Relaxed point defects in Mn3Ti2N5 (I4/mmm)

Each is one defect in a periodic cell, named by the atoms that it adds and removes. Nearby atoms may have rearranged, and its site needn't be the most stable one. Unless it was free, the lattice is the bulk crystal's, which may come from another functional.

One N vacancy (Mn30N49Ti20, net moment 0.2 μB), relaxed in r2SCAN:
99
Lattice="-2.9358 8.8868 0 -8.9067 -2.9954 0 1.4679 -4.4434 10.7028" pbc="T T T"
N -7.389 -1.499 0
N -4.453 -1.498 0
Mn -8.868 -0.056 0
Mn -5.942 -0.029 0
Mn -2.996 -0.006 0
Mn 0 0 0
N -4.48 1.425 0
N -7.456 1.466 0
N -1.501 1.522 0
Mn -5.921 2.946 0
Mn -2.973 2.934 0
Mn -8.87 2.958 0
N -10.342 4.369 0
N -4.387 4.426 0
N -7.362 4.466 0
Mn -8.847 5.898 0
Mn -5.901 5.92 0
Mn -2.974 5.948 0
N -4.453 7.391 0
Mn -7.417 -1.51 2.114
Mn -4.453 -1.498 2.133
N -8.917 -0.011 2.123
Mn -7.412 1.452 2.11
Mn -4.448 1.463 2.121
Mn -1.475 1.478 2.107
N -8.906 2.921 2.092
N -2.937 2.97 2.092
Mn -10.367 4.413 2.107
Mn -7.394 4.429 2.121
Mn -4.431 4.439 2.11
Mn -1.468 4.443 2.13
N -2.926 5.903 2.123
Mn -4.426 7.402 2.114
N -5.94 -2.988 2.177
N -5.93 -0.027 2.176
N -2.966 -0.008 2.177
N 0 0 2.159
N -5.921 2.946 2.163
N -5.912 5.919 2.176
N -7.428 -4.476 4.288
Ti -5.941 -2.988 4.268
N -7.422 -1.505 4.292
N -4.453 -1.498 4.296
N -1.485 -1.49 4.292
Ti -8.901 -0.025 4.269
Ti -5.934 -0.021 4.269
Ti -2.966 -0.008 4.268
Ti 0 0 4.268
N -7.412 1.459 4.279
N -4.441 1.47 4.284
N -1.478 1.48 4.288
Ti -8.893 2.93 4.267
Ti -5.921 2.946 4.255
Ti -2.949 2.961 4.267
N -7.402 4.421 4.284
N -4.43 4.433 4.279
N -1.468 4.443 4.3
Ti -5.908 5.912 4.269
Ti -2.942 5.916 4.269
Ti -7.433 -4.468 6.434
Ti -4.467 -4.464 6.434
N -5.944 -2.985 6.423
N -2.973 -2.973 6.419
N -0.01 -2.963 6.415
Ti -7.426 -1.513 6.435
Ti -4.453 -1.498 6.448
Ti -1.481 -1.482 6.435
N -8.896 -0.032 6.415
N -5.934 -0.022 6.419
N -2.962 -0.011 6.423
N 0 0 6.403
Ti -7.408 1.456 6.435
Ti -4.44 1.469 6.434
Ti -1.474 1.473 6.434
N -8.889 2.938 6.411
N -5.921 2.946 6.406
N -2.953 2.953 6.411
Ti -4.434 4.436 6.435
Ti -1.468 4.443 6.435
N -4.462 -4.471 8.527
N -4.453 -1.498 8.54
N -7.408 1.456 8.526
N -4.444 1.475 8.527
N -4.434 4.436 8.526
N -1.468 4.443 8.544
Mn -5.949 -5.954 8.589
N -7.449 -4.455 8.58
Mn -5.944 -2.991 8.593
Mn -2.98 -2.981 8.582
Mn -0.008 -2.965 8.596
N -7.438 -1.522 8.611
N -1.469 -1.473 8.611
Mn -8.899 -0.03 8.596
Mn -5.926 -0.015 8.582
Mn -2.963 -0.004 8.593
Mn 0 0 8.573
N -1.458 1.459 8.58
Mn -5.921 2.946 8.569
Mn -2.958 2.958 8.589
